Relaxed point defects in Ga2GeS (Pna21)

Each is one defect in a periodic cell, named by the atoms that it adds and removes. Nearby atoms may have rearranged, and its site needn't be the most stable one. Unless it was free, the lattice is the bulk crystal's, which may come from another functional.

Ga in place of one S atom (Ga25Ge12S11, charge -3), relaxed in r2SCAN:
48
Lattice="-6.8802 0 6.5201 0 -7.8681 6.5201 6.8802 7.8681 6.5201" pbc="T T T"
Ga 0.587 0.958 2.356
Ge -0.582 -0.914 3.288
Ga -0.501 -4.822 5.623
Ga -0.644 -1.01 5.737
Ga 2.838 1.022 5.716
Ga 2.872 4.895 5.679
Ga -4.062 1.096 5.755
Ga -0.544 2.92 5.754
Ga 0.512 -2.909 6.515
S -3 -0.941 6.493
Ge 0.58 0.967 6.486
Ge 4.054 2.953 6.49
Ga -2.81 -4.89 8.878
Ga 0.504 -3.032 8.87
Ga 0.609 0.88 8.912
Ga -2.88 3.021 8.905
Ga 4.044 2.968 8.907
Ga -6.276 -2.904 9.044
Ga -2.829 -1.058 8.952
Ga 4 -1.071 8.987
Ga 0.591 4.948 8.985
Ga 4.056 6.844 8.998
S 6.345 2.905 9.686
S -3.965 -6.888 9.77
Ge -3.981 -2.997 9.799
Ge 2.746 -2.966 9.808
Ge -0.564 -1.036 9.8
S -3.952 0.975 9.761
S 2.947 0.972 9.785
S -0.493 2.922 9.782
Ge 2.855 4.894 9.783
S -0.552 -4.996 9.858
Ga -0.633 -0.907 12.194
Ga 2.849 1.033 12.247
Ga -0.556 2.907 12.236
Ga 2.874 4.851 12.225
Ga -0.582 6.903 12.229
Ga -4.143 -2.905 12.254
Ge -6.342 -6.855 12.978
Ge -2.81 -4.822 12.993
S 3.961 -0.991 13.042
Ge 0.612 0.948 13.034
Ge 4.129 2.902 12.977
S 0.538 4.897 13.042
S 0.564 -2.886 13.065
S -2.855 -0.934 13.057
Ga 0.608 0.919 15.448
Ge -0.614 -0.985 16.315

Ga in place of one S atom (Ga25Ge12S11, charge +2, atomic moments summing to 0.6 μB), relaxed in r2SCAN:
48
Lattice="-6.8802 0 6.5201 0 -7.8681 6.5201 6.8802 7.8681 6.5201" pbc="T T T"
Ga 0.617 0.953 2.477
Ge -0.619 -0.993 3.284
Ga -0.633 -5.102 5.598
Ga -0.77 -0.837 5.723
Ga -4.044 1.045 5.723
Ga 2.913 0.99 5.706
Ga -0.501 2.912 5.73
Ga 2.811 4.881 5.657
Ga 0.526 -2.959 6.458
S -3.004 -0.962 6.538
Ge 0.669 0.948 6.525
Ge 4.076 2.962 6.464
Ga 0.609 0.961 8.948
Ga -2.829 2.973 8.933
Ga 4.01 2.982 8.893
Ga -2.841 -4.926 8.993
Ga -6.34 -2.965 8.991
Ga -2.911 -1.016 8.996
Ga 4.02 -1.027 8.952
Ga 0.557 4.952 8.969
Ga 3.984 6.809 8.992
Ga 0.48 -2.875 9.091
Ge 2.812 -2.966 9.702
S 2.935 0.977 9.747
S 6.304 2.874 9.74
S -3.959 -6.906 9.794
S -0.526 -4.933 9.82
Ge -4.065 -2.985 9.768
Ge -0.656 -0.894 9.81
S -3.966 0.993 9.781
S -0.525 2.956 9.76
Ge 2.806 4.872 9.767
Ga -3.858 -3.009 12.176
Ga -0.541 -0.902 12.227
Ga 2.963 1.026 12.167
Ga -0.543 2.962 12.193
Ga 2.802 4.907 12.185
Ga -0.611 6.894 12.166
Ge -2.759 -4.952 13.041
S 0.544 -2.92 13.038
S -2.822 -0.991 13.023
S 3.977 -0.992 13.015
Ge 0.697 1.056 13.018
Ge -6.295 -6.932 13.083
Ge 4.056 3.042 13.081
S 0.532 4.936 13.056
Ga 0.628 0.926 15.429
Ge -0.605 -0.964 16.275

Ga in place of one S atom (Ga25Ge12S11, charge -2, atomic moments summing to 0.6 μB), relaxed in r2SCAN:
48
Lattice="-6.8802 0 6.5201 0 -7.8681 6.5201 6.8802 7.8681 6.5201" pbc="T T T"
Ga 0.592 0.971 2.376
Ge -0.601 -0.904 3.271
Ga -0.48 -4.926 5.574
Ga -0.668 -1.014 5.712
Ga 2.848 1.019 5.732
Ga -4.027 1.077 5.743
Ga 2.869 4.894 5.682
Ga -0.527 2.916 5.767
S -2.987 -0.934 6.503
Ge 0.586 0.937 6.495
Ge 4.07 2.956 6.494
Ga 0.423 -2.931 6.565
Ga -2.799 -4.886 8.922
Ga 0.488 -3.012 8.932
Ga 0.602 0.884 8.924
Ga -2.886 3.021 8.934
Ga 4.041 2.973 8.91
Ga -6.299 -2.882 9.003
Ga 3.99 -1.064 8.967
Ga -2.837 -1.027 8.972
Ga 0.58 4.944 8.984
Ga 4.041 6.851 8.973
S 6.358 2.914 9.688
S -3.953 -6.881 9.768
Ge -4.015 -2.978 9.764
Ge 2.745 -2.953 9.811
Ge -0.582 -1.014 9.833
S -3.962 0.986 9.776
S 2.951 0.98 9.773
S -0.506 2.927 9.781
Ge 2.848 4.9 9.773
S -0.546 -4.98 9.874
Ga -4.152 -3.031 12.203
Ga -0.643 -0.909 12.228
Ga 2.9 1.048 12.213
Ga -0.544 2.921 12.228
Ga 2.879 4.888 12.208
Ga -0.588 6.904 12.197
Ge -6.295 -6.89 12.992
Ge -2.79 -4.863 13.028
S -2.902 -0.983 13.047
S 3.972 -0.977 13.027
Ge 0.645 0.971 13.023
Ge 4.147 2.968 13.011
S 0.551 4.913 13.024
S 0.563 -2.898 13.07
Ga 0.625 0.927 15.437
Ge -0.618 -0.974 16.287

Ge in place of one S atom (Ga48Ge25S23, charge -2), relaxed in r2SCAN:
96
Lattice="6.8802 7.8681 -6.5201 -6.8802 -7.8681 -6.5201 -13.7604 7.8681 0" pbc="T T T"
Ga 0.565 0.949 -10.653
Ga -2.844 2.968 -10.656
Ga -2.904 -1.038 -10.608
Ga -6.283 0.954 -10.643
Ga -9.726 3.004 -10.63
Ga -13.22 4.96 -10.586
Ga -6.331 4.972 -10.609
Ga -9.779 6.875 -10.595
Ge -4.051 -2.97 -9.763
Ge -7.517 -0.917 -9.769
S -10.856 1.012 -9.789
S -3.98 0.989 -9.783
S -14.293 2.938 -9.798
S -7.422 2.961 -9.797
Ge -10.951 4.918 -9.798
Ge -4.065 4.899 -9.824
Ge -14.403 6.908 -9.791
Ge -7.51 6.921 -9.799
S -10.867 8.889 -9.816
S -0.568 2.907 -9.742
Ga -7.382 -4.896 -7.37
Ga -10.887 -3.013 -7.357
Ga -14.375 -0.933 -7.369
Ga -10.935 4.885 -7.371
Ga -4.05 4.878 -7.399
Ga 2.836 4.885 -7.362
Ga -7.493 6.943 -7.375
Ga -14.373 6.95 -7.369
Ga -10.875 8.909 -7.363
Ga -7.435 10.785 -7.354
Ga -4.131 -2.922 -7.331
Ga -7.512 -0.968 -7.34
Ga -10.884 1.025 -7.328
Ga -4.019 1.022 -7.32
Ga -17.788 1.073 -7.303
Ga -14.335 2.907 -7.332
Ga -0.565 2.919 -7.325
Ga -7.42 2.952 -7.331
Ga -0.633 6.945 -7.35
Ga -3.998 8.897 -7.346
Ge -6.31 -6.91 -6.557
Ge -9.661 -4.955 -6.561
Ge -6.301 0.984 -6.56
Ge -16.59 3.039 -6.572
S -13.237 -2.925 -6.54
Ge -6.387 -2.906 -6.535
S -16.678 -0.985 -6.525
S -9.846 -0.968 -6.529
S -2.872 -0.961 -6.528
Ge -13.142 0.976 -6.539
Ge 0.637 0.974 -6.539
Ge -9.696 2.978 -6.542
Ge -2.835 2.974 -6.537
S -13.236 4.939 -6.534
S 0.516 4.946 -6.516
S -6.357 4.977 -6.527
S -9.798 6.881 -6.53
S -2.944 6.875 -6.538
S 3.962 6.873 -6.539
Ge -6.26 8.844 -6.543
Ge 0.605 8.844 -6.535
Ge -9.691 10.836 -6.543
Ge -2.822 10.844 -6.537
S -6.352 12.78 -6.526
Ga -6.385 -2.965 -4.143
Ga -9.739 -1.018 -4.076
Ga -2.918 -1.038 -4.079
Ga -6.3 0.915 -4.131
Ga 0.577 0.946 -4.121
Ga -13.164 0.963 -4.116
Ga -9.725 3.006 -4.115
Ga -2.854 2.989 -4.118
Ga -16.633 3.053 -4.14
Ga -13.215 4.971 -4.079
Ga -6.333 4.971 -4.065
Ga -2.876 6.85 -4.079
Ga -9.786 6.88 -4.065
Ga -6.279 8.829 -4.118
Ga -9.736 10.871 -4.127
Ga 0.55 4.974 -4.035
S -10.854 1.013 -3.273
S -3.978 1.002 -3.279
S -7.424 2.947 -3.277
S -0.561 2.921 -3.318
S -14.29 2.952 -3.281
Ge -10.953 4.918 -3.278
Ge -4.066 4.908 -3.268
Ge -14.411 6.905 -3.277
Ge -7.514 6.927 -3.276
S -10.872 8.884 -3.264
Ge -4.143 -2.949 -3.245
Ge -7.485 -0.996 -3.233
Ga -10.928 4.891 -0.85
Ga -14.365 6.907 -0.854
Ga -4.024 1.02 -0.826
Ga -7.44 2.927 -0.824
